Relaxed structures: R-3m Bi(01-12) on Cm AlGa3N4(010) [wurtzite (11-20)]

5 cells of Bi(01-12) on 2 of AlGa3N4(010), with [4-1-3-1] along [101]; the film is strained by +4.7% and −0.9% in the plane and −0.6% along its normal. The learned potential PET-MAD placed the film on the substrate, for up to three pairs of terminations. DFT then relaxed up to 6 Å on each side of the interface, with the rest of the substrate held and the rest of the film rigid, and the same atoms of each slab alone.

The interface (Al24Bi40Ga72N96), relaxed in r2SCAN+rVV10:
232
Lattice="0.0009 10.2742 0 -10.9508 0 0 0 0 43.2" pbc="T T F"
N -10.074 0.645 6.766
N -4.598 0.645 6.766
N -10.047 5.853 6.809
N -4.572 5.853 6.809
N -8.239 8.364 6.822
N -2.763 8.364 6.822
N -8.195 3.216 6.874
N -2.72 3.216 6.874
Ga -9.868 2.449 7.031
Ga -4.393 2.449 7.031
Ga -8.413 5.029 7.016
Ga -2.938 5.029 7.016
Al -9.858 7.612 7.05
Al -4.383 7.612 7.05
Ga -8.393 10.172 7.019
Ga -2.918 10.172 7.019
Ga -5.501 0.002 8.335
Ga -0.025 0.002 8.335
Ga -5.489 5.155 8.335
Ga -0.014 5.155 8.335
Ga -7.281 7.72 8.346
Ga -1.806 7.72 8.346
N -7.305 0.691 8.375
N -1.829 0.691 8.375
Al -7.286 2.589 8.367
Al -1.81 2.589 8.367
N -5.515 3.203 8.385
N -0.04 3.203 8.385
N -7.301 5.781 8.377
N -1.826 5.781 8.377
N -10.914 8.324 8.4
N -5.439 8.324 8.4
Ga -8.213 0.014 9.992
Ga -2.738 0.014 9.992
N -10.051 0.633 9.955
N -4.576 0.633 9.955
Ga -10.031 2.582 9.992
Ga -4.556 2.582 9.992
N -8.167 3.173 9.973
N -2.692 3.173 9.973
Ga -8.22 5.136 9.986
Ga -2.744 5.136 9.986
N -10.042 5.814 9.96
N -4.567 5.814 9.96
Al -10.029 7.716 9.992
Al -4.553 7.716 9.992
N -8.237 8.336 9.968
N -2.762 8.336 9.968
N -7.292 0.689 11.549
N -1.817 0.689 11.549
Al -7.297 2.587 11.549
Al -1.822 2.587 11.549
N -5.51 3.205 11.549
N -0.035 3.205 11.549
Ga -10.941 5.158 11.549
Ga -5.465 5.158 11.549
N -7.299 5.774 11.549
N -1.823 5.774 11.549
Ga -7.298 7.718 11.549
Ga -1.823 7.718 11.549
N -10.909 8.312 11.549
N -5.434 8.312 11.549
Ga -5.475 10.273 11.549
Ga 0.001 10.273 11.549
Ga -8.204 0.021 13.13
Ga -2.728 0.021 13.13
N -10.037 0.637 13.13
N -4.562 0.637 13.13
Ga -10.037 2.581 13.13
Ga -4.561 2.581 13.13
N -8.172 3.175 13.13
N -2.697 3.175 13.13
Ga -8.213 5.136 13.13
Ga -2.737 5.136 13.13
N -10.03 5.827 13.13
N -4.554 5.827 13.13
Al -10.035 7.724 13.13
Al -4.559 7.724 13.13
N -8.247 8.342 13.13
N -2.772 8.342 13.13
N -7.292 0.689 14.71
N -1.817 0.689 14.71
Al -7.297 2.587 14.71
Al -1.822 2.587 14.71
N -5.51 3.205 14.71
N -0.035 3.205 14.71
Ga -10.941 5.158 14.71
Ga -5.465 5.158 14.71
N -7.299 5.774 14.71
N -1.823 5.774 14.71
Ga -7.298 7.718 14.71
Ga -1.823 7.718 14.71
N -10.909 8.312 14.71
N -5.434 8.312 14.71
Ga -5.475 10.273 14.71
Ga 0.001 10.273 14.71
Ga -8.204 0.021 16.291
Ga -2.728 0.021 16.291
N -10.037 0.637 16.291
N -4.562 0.637 16.291
Ga -10.037 2.581 16.291
Ga -4.561 2.581 16.291
N -8.172 3.175 16.291
N -2.697 3.175 16.291
Ga -8.213 5.136 16.291
Ga -2.737 5.136 16.291
N -10.03 5.827 16.291
N -4.554 5.827 16.291
Al -10.035 7.724 16.291
Al -4.559 7.724 16.291
N -8.247 8.342 16.291
N -2.772 8.342 16.291
N -7.292 0.689 17.872
N -1.817 0.689 17.872
Al -7.297 2.587 17.872
Al -1.822 2.587 17.872
N -5.51 3.205 17.872
N -0.035 3.205 17.872
Ga -10.941 5.158 17.872
Ga -5.465 5.158 17.872
N -7.299 5.774 17.872
N -1.823 5.774 17.872
Ga -7.298 7.718 17.872
Ga -1.823 7.718 17.872
N -10.909 8.312 17.872
N -5.434 8.312 17.872
Ga -5.475 10.273 17.872
Ga 0.001 10.273 17.872
N -10.032 0.639 19.443
Ga -10.034 2.583 19.444
N -8.175 3.181 19.442
N -2.702 3.176 19.446
Al -10.03 7.719 19.448
Al -4.56 7.723 19.447
N -2.772 8.346 19.445
Ga -8.2 0.017 19.451
Ga -2.73 0.024 19.456
N -4.561 0.637 19.455
Ga -4.561 2.579 19.453
Ga -8.211 5.14 19.462
Ga -2.736 5.133 19.455
N -10.029 5.822 19.455
N -4.554 5.822 19.451
N -8.243 8.34 19.453
Ga -5.478 0.001 21.038
N -7.295 0.683 21.022
N -1.821 0.681 21.039
Al -7.293 2.585 21.006
Al -1.819 2.585 21.018
N -5.503 3.2 21.03
N -0.03 3.205 21.006
Ga -5.473 5.148 21.02
Ga -10.945 5.152 21.032
N -1.83 5.774 21.034
Ga -7.292 7.717 21.033
Ga -1.823 7.716 21.008
N -10.912 8.309 21.015
N -5.436 8.316 21.008
Ga -0.002 10.268 21.005
N -7.305 5.773 21.053
Ga -8.198 0.012 22.638
N -10.014 0.65 22.59
N -4.559 0.652 22.641
Ga -10.027 2.588 22.612
N -8.182 3.199 22.585
N -2.714 3.184 22.599
Ga -2.742 5.133 22.648
N -10.028 5.832 22.633
N -4.548 5.829 22.61
Al -10.029 7.724 22.619
Al -4.577 7.725 22.613
N -8.264 8.345 22.616
N -2.799 8.357 22.602
Ga -2.751 0.029 22.655
Ga -4.553 2.586 22.652
Ga -8.225 5.151 22.674
Al -7.172 2.502 23.982
Ga -5.582 5.11 24.047
Ga -1.707 7.602 23.97
Ga -0.146 10.215 23.971
N -7.275 0.718 24.137
Al -1.709 2.545 24.051
N -0.032 3.209 24.105
Ga -0.081 5.066 24.102
Ga -7.244 7.677 24.123
N -5.502 8.335 24.076
N -0.015 8.377 24.097
Ga -5.589 10.19 24.106
N -1.814 0.729 24.186
N -5.527 3.26 24.168
N -1.828 5.784 24.192
N -7.318 5.8 24.252
Bi -8.959 1.778 26.727
Bi -2.423 3.81 26.745
Bi -4.106 6.742 26.69
Bi -8.319 8.955 26.747
Bi -10.491 4.803 26.935
Bi -4.578 9.859 26.891
Bi -1.77 0.646 26.963
Bi -6.047 2.745 27.04
Bi -6.987 5.719 27.036
Bi -0.189 7.886 26.985
Bi -3.569 6.747 29.82
Bi -9.395 1.704 29.861
Bi -2.835 3.679 29.881
Bi -7.905 8.842 29.881
Bi -0.726 7.83 30.043
Bi -5.036 9.888 29.977
Bi -1.294 0.646 30.075
Bi -5.697 2.675 30.109
Bi -10.084 4.776 30.058
Bi -7.231 5.806 30.132
Bi -1.854 0.65 33.406
Bi -9.11 1.61 33.413
Bi -6.234 2.705 33.406
Bi -2.539 3.665 33.413
Bi -10.614 4.76 33.406
Bi -6.919 5.72 33.413
Bi -4.044 6.815 33.406
Bi -0.348 7.775 33.413
Bi -8.424 8.869 33.406
Bi -4.729 9.829 33.413
Bi -1.375 0.575 36.458
Bi -9.489 1.665 36.451
Bi -5.756 2.63 36.458
Bi -2.918 3.72 36.451
Bi -10.136 4.684 36.458
Bi -7.298 5.775 36.451
Bi -3.565 6.739 36.458
Bi -0.728 7.83 36.451
Bi -7.945 8.794 36.458
Bi -5.108 9.884 36.451

The strained slab of R-3m Bi(01-12) alone (Bi40), relaxed in r2SCAN+rVV10:
40
Lattice="0.0009 10.2742 0 -10.9508 0 0 0 0 23.04" pbc="T T F"
Bi -1.885 0.582 6.751
Bi -9.088 1.59 6.809
Bi -6.265 2.636 6.751
Bi -2.518 3.645 6.809
Bi -10.645 4.691 6.751
Bi -6.898 5.7 6.809
Bi -4.074 6.746 6.751
Bi -0.327 7.755 6.81
Bi -8.454 8.801 6.751
Bi -4.707 9.809 6.809
Bi -1.421 0.566 9.823
Bi -5.801 2.62 9.823
Bi -10.181 4.675 9.823
Bi -3.61 6.73 9.823
Bi -7.99 8.785 9.823
Bi -9.513 1.613 9.867
Bi -2.942 3.668 9.867
Bi -7.322 5.723 9.867
Bi -0.751 7.778 9.867
Bi -5.132 9.832 9.867
Bi -1.523 0.711 13.253
Bi -8.779 1.671 13.259
Bi -5.904 2.765 13.253
Bi -2.208 3.725 13.259
Bi -10.284 4.82 13.253
Bi -6.588 5.78 13.259
Bi -3.713 6.875 13.253
Bi -0.018 7.835 13.259
Bi -8.093 8.93 13.253
Bi -4.398 9.89 13.259
Bi -1.045 0.635 16.305
Bi -9.158 1.725 16.297
Bi -5.425 2.69 16.305
Bi -2.587 3.78 16.297
Bi -9.805 4.745 16.305
Bi -6.968 5.835 16.297
Bi -3.234 6.8 16.305
Bi -0.397 7.89 16.297
Bi -7.614 8.854 16.305
Bi -4.777 9.945 16.297
